Relaxed crystal structures

UMoTcSb (F-43m), relaxed in PBE:
{"group": "F-43m", "cell": {"a": 6.687}, "sites": [["U", "4a", 0, 0, 0], ["Sb", "4b", 0.5, 0.5, 0.5], ["Tc", "4c", 0.25, 0.25, 0.25], ["Mo", "4d", 0.75, 0.75, 0.75]]}
